Relaxed crystal structures

CoPd (R-3m), relaxed in r2SCAN:
{"group": "R-3m", "cell": {"a": 2.666, "c": 25.477}, "sites": [["Co", "6c", 0, 0, 0.1298], ["Pd", "6c", 0, 0, 0.3799]]}

CoPt (C2/m), relaxed in r2SCAN:
{"group": "C2/m", "cell": {"a": 4.633, "b": 8.002, "c": 8.804, "beta": 100.73}, "sites": [["Co", "4i", 0.2174, 0, 0.134], ["Pt", "8j", 0.2267, 0.3326, 0.131], ["Pt", "4i", 0.6307, 0, 0.3799], ["Co", "8j", 0.6312, 0.332, 0.382]]}

CoIr (R-3m), relaxed in r2SCAN:
{"group": "R-3m", "cell": {"a": 2.656, "c": 25.181}, "sites": [["Co", "6c", 0, 0, 0.1282], ["Ir", "6c", 0, 0, 0.3787]]}

Co5Pt4 (I4/mmm), relaxed in r2SCAN:
{"group": "I4/mmm", "cell": {"a": 2.671, "c": 32.961}, "sites": [["Co", "2a", 0, 0, 0], ["Co", "4e", 0, 0, 0.1134], ["Co", "4e", 0, 0, 0.2265], ["Pt", "4e", 0, 0, 0.4433], ["Pt", "4e", 0, 0, 0.3301]]}
